Relaxed structures: R-3m PtCoO2(01-12) on Pnma NiGe(101)

3 cells of PtCoO2(01-12) on 2 of NiGe(101), with [2-201] along [010]; the film is strained by +2.7% and +0.7% in the plane and −1.2% along its normal. The learned potential PET-MAD placed the film on the substrate, for up to three pairs of terminations. DFT then relaxed up to 6 Å on each side of the interface, with the rest of the substrate held and the rest of the film rigid, and the same atoms of each slab alone.

The interface (15 Co, 24 Ge, 24 Ni, 30 O and 15 Pt atoms), relaxed in r2SCAN+rVV10:
108
Lattice="-6.8514 0 0 -3.4257 -7.8502 0 0 0 35.84" pbc="T T F"
Ge -7.71 -6.412 6.93
Ge -4.284 -6.412 6.93
Ni -7.706 -4.104 7.065
Ni -4.281 -4.104 7.065
Ni -5.999 -0.187 7.116
Ni -2.574 -0.187 7.116
Ge -4.285 -1.8 7.561
Ge -0.859 -1.8 7.561
Ge -5.992 -3.861 8.551
Ge -2.567 -3.861 8.551
Ge -9.419 -7.046 9.197
Ge -5.993 -7.046 9.197
Ni -7.706 -5.431 9.346
Ni -4.28 -5.431 9.346
Ni -5.997 -1.54 9.362
Ni -2.571 -1.54 9.362
Ni -7.709 -7.663 10.815
Ni -4.283 -7.663 10.815
Ni -5.995 -3.785 10.876
Ni -2.57 -3.785 10.876
Ge -7.709 -2.131 10.926
Ge -4.283 -2.131 10.926
Ge -7.709 -5.327 11.639
Ge -4.284 -5.327 11.639
Ge -9.421 -7.416 12.441
Ge -6.002 -7.419 12.428
Ge -5.986 -2.753 13.113
Ge -2.586 -2.742 13.13
Ni -4.3 -1.097 13.233
Ni -0.86 -1.106 13.182
Ni -5.988 -5.067 13.288
Ni -2.576 -5.059 13.259
Ni -6.023 -7.297 14.707
Ni -7.696 -3.343 14.696
Ni -9.4 -7.318 14.751
Ge -7.735 -5.661 14.844
Ni -4.284 -3.309 14.763
Ge -4.241 -5.658 14.866
Ge -0.876 -0.97 15.483
Ge -4.318 -1.007 15.587
Ge -2.472 -2.991 16.435
Ge -6.046 -3.033 16.474
Ge -5.895 -6.188 16.998
Ni -7.679 -4.628 16.968
Ni -4.161 -4.565 16.967
Ni -2.531 -0.68 17.024
Ni -6.129 -0.763 17.108
Ge -9.324 -6.303 17.216
O -4.456 -3.589 18.671
O -3.316 -0.874 18.736
O -5.649 -6.17 18.923
Pt -6.245 -2.716 19.142
Co -2.843 -2.682 19.12
Co -3.99 -5.319 19.246
Co -1.692 -0.102 19.248
Pt -5.095 -0.063 19.311
Pt -7.429 -5.334 19.387
O -2.357 -4.465 19.718
O -1.189 -1.879 19.67
O -3.479 -7.108 19.767
O -3.285 -2.505 21.02
O -5.562 -7.75 21.113
O -4.423 -5.113 21.096
Co -2.787 -4.274 21.539
Pt -5.06 -1.686 21.539
Co -1.636 -1.681 21.526
Pt -7.341 -6.922 21.618
Co -3.925 -6.907 21.568
Pt -6.198 -4.268 21.569
O -7.989 -3.449 22.032
O -6.845 -0.849 22.038
O -9.131 -6.068 22.05
O -4.369 -6.71 23.388
O -3.227 -4.09 23.373
O -2.086 -1.479 23.363
Pt -6.15 -5.877 23.86
Co -2.724 -5.878 23.861
Pt -5.008 -3.26 23.86
Co -1.582 -3.261 23.861
Pt -3.866 -0.643 23.86
Co -0.44 -0.644 23.861
O -9.079 -7.657 24.353
O -7.937 -5.04 24.353
O -6.796 -2.424 24.353
O -3.167 -5.684 25.677
O -2.025 -3.067 25.677
O -0.883 -0.45 25.677
Pt -6.096 -7.463 26.134
Pt -4.954 -4.846 26.134
Pt -3.812 -2.23 26.134
Co -9.527 -7.462 26.183
Co -8.385 -4.845 26.183
Co -7.243 -2.229 26.183
O -7.887 -6.626 26.642
O -6.745 -4.009 26.642
O -5.603 -1.393 26.642
O -9.945 -7.278 28.043
O -8.803 -4.662 28.043
O -7.662 -2.045 28.043
Co -8.217 -6.484 28.446
Pt -4.913 -6.426 28.404
Co -7.075 -3.867 28.446
Pt -3.772 -3.809 28.404
Co -5.933 -1.25 28.446
Pt -2.63 -1.193 28.404
O -6.641 -5.62 28.909
O -5.5 -3.003 28.909
O -4.358 -0.386 28.909

The strained slab of R-3m PtCoO2(01-12) alone (15 Co, 30 O and 15 Pt atoms), relaxed in r2SCAN+rVV10:
60
Lattice="-6.8514 0 0 -3.4257 -7.8502 0 0 0 24" pbc="T T F"
O -5.632 -6.112 6.921
O -4.49 -3.495 6.921
O -3.348 -0.879 6.921
Pt -7.363 -5.308 7.44
Co -4.065 -5.244 7.402
Pt -6.221 -2.692 7.44
Co -2.923 -2.628 7.402
Pt -5.08 -0.075 7.44
Co -1.781 -0.011 7.402
O -3.483 -7.065 7.822
O -2.341 -4.449 7.822
O -1.199 -1.832 7.822
O -5.539 -7.718 9.214
O -4.397 -5.101 9.214
O -3.255 -2.484 9.214
Pt -7.314 -6.889 9.712
Co -3.889 -6.887 9.667
Pt -6.173 -4.272 9.712
Co -2.747 -4.271 9.667
Pt -5.031 -1.656 9.712
Co -1.605 -1.654 9.667
O -9.096 -6.056 10.176
O -7.954 -3.439 10.176
O -6.812 -0.822 10.176
O -4.331 -6.694 11.511
O -3.189 -4.077 11.511
O -2.048 -1.461 11.511
Pt -6.112 -5.861 12
Co -2.686 -5.862 12.001
Pt -4.97 -3.244 12
Co -1.544 -3.245 12.001
Pt -3.828 -0.628 12
Co -0.402 -0.629 12.001
O -9.041 -7.642 12.492
O -7.899 -5.025 12.492
O -6.758 -2.408 12.492
O -3.129 -5.668 13.817
O -1.987 -3.052 13.817
O -0.845 -0.435 13.817
Co -9.489 -7.447 14.322
Pt -6.058 -7.448 14.273
Co -8.347 -4.83 14.322
Pt -4.916 -4.831 14.273
Co -7.205 -2.213 14.322
Pt -3.774 -2.214 14.273
O -7.849 -6.611 14.782
O -6.707 -3.994 14.782
O -5.565 -1.377 14.782
O -9.907 -7.263 16.183
O -8.765 -4.646 16.183
O -7.623 -2.029 16.183
Pt -4.875 -6.411 16.543
Pt -3.733 -3.794 16.543
Pt -2.591 -1.177 16.543
Co -8.179 -6.468 16.586
Co -7.037 -3.852 16.586
Co -5.895 -1.235 16.586
O -6.603 -5.604 17.049
O -5.462 -2.987 17.049
O -4.32 -0.371 17.049

The interface (15 Co, 24 Ge, 24 Ni, 30 O and 15 Pt atoms), relaxed in r2SCAN+rVV10:
108
Lattice="-6.8514 0 0 -3.4257 -7.8502 0 0 0 35.84" pbc="T T F"
Ge -5.997 -3.73 6.769
Ge -2.571 -3.73 6.769
Ge -9.418 -7.039 7.358
Ge -5.993 -7.039 7.358
Ni -7.706 -5.364 7.514
Ni -4.28 -5.364 7.514
Ni -5.995 -1.515 7.685
Ni -2.569 -1.515 7.685
Ni -7.708 -7.696 8.97
Ni -4.282 -7.696 8.97
Ni -5.996 -3.853 9.108
Ni -2.57 -3.853 9.108
Ge -7.709 -2.188 9.109
Ge -4.283 -2.188 9.109
Ge -7.709 -5.393 9.808
Ge -4.283 -5.393 9.808
Ge -9.42 -7.483 10.623
Ge -5.994 -7.483 10.623
Ge -5.993 -2.824 11.317
Ge -2.567 -2.824 11.317
Ni -4.279 -1.173 11.393
Ni -0.853 -1.173 11.393
Ni -5.995 -5.144 11.456
Ni -2.569 -5.144 11.456
Ni -5.994 -7.447 12.939
Ni -4.269 -3.464 12.912
Ni -7.72 -3.439 12.907
Ni -9.414 -7.428 12.951
Ge -4.282 -5.808 13.001
Ge -7.705 -5.774 13.055
Ge -4.246 -1.121 13.71
Ge -0.838 -1.098 13.756
Ge -2.568 -3.228 14.549
Ge -6.012 -3.129 14.522
Ni -4.443 -4.805 15.117
Ni -7.677 -4.763 15.23
Ge -6.078 -6.47 15.274
Ge -9.473 -6.382 15.318
Ni -2.567 -0.894 15.424
Ni -5.891 -0.833 15.367
Ni -2.113 -3.064 16.811
Ni -5.985 -2.941 16.832
Ni -7.787 -6.94 16.87
Ni -4.369 -6.646 16.975
Ge -0.721 -1.163 17.021
Ge -4.139 -1.437 17.112
Ge -3.982 -4.286 17.254
Ge -7.469 -4.601 17.57
O -5.302 -6.835 18.773
O -3.072 -1.606 18.913
O -4.232 -4.222 19.084
Co -1.405 -0.763 19.258
Pt -7.113 -6.094 19.405
Co -3.73 -6.034 19.38
Co -2.546 -3.383 19.356
Pt -6.009 -3.35 19.471
Pt -4.83 -0.77 19.48
O -10.067 -7.794 19.851
O -8.922 -5.206 19.892
O -7.791 -2.516 19.864
O -4.167 -5.818 21.239
O -3.021 -3.186 21.233
O -1.885 -0.56 21.222
Pt -7.066 -7.583 21.746
Co -3.67 -7.595 21.688
Pt -5.95 -4.988 21.728
Co -2.525 -4.977 21.702
Pt -4.804 -2.361 21.733
Co -1.39 -2.34 21.691
O -8.871 -6.757 22.194
O -7.734 -4.138 22.188
O -6.593 -1.523 22.191
O -4.113 -7.396 23.521
O -2.973 -4.776 23.528
O -1.829 -2.161 23.523
Co -9.321 -6.562 24.011
Pt -5.896 -6.561 24.01
Co -8.179 -3.945 24.011
Pt -4.754 -3.944 24.01
Co -7.037 -1.329 24.011
Pt -3.612 -1.328 24.01
O -7.683 -5.725 24.502
O -6.541 -3.108 24.502
O -5.399 -0.492 24.502
O -2.913 -6.368 25.826
O -1.771 -3.752 25.826
O -0.629 -1.135 25.826
Co -8.13 -5.53 26.332
Pt -4.699 -5.531 26.283
Co -6.988 -2.913 26.332
Pt -3.558 -2.914 26.283
Co -5.846 -0.296 26.332
Pt -2.416 -0.297 26.283
O -7.632 -7.31 26.791
O -6.49 -4.694 26.791
O -5.348 -2.077 26.791
O -8.549 -5.346 28.193
O -7.407 -2.729 28.193
O -6.265 -0.113 28.193
Co -7.963 -7.168 28.595
Pt -4.659 -7.111 28.553
Co -6.821 -4.552 28.595
Pt -3.517 -4.494 28.553
Co -5.679 -1.935 28.595
Pt -2.375 -1.877 28.553
O -6.387 -6.304 29.059
O -5.245 -3.687 29.059
O -4.103 -1.071 29.059
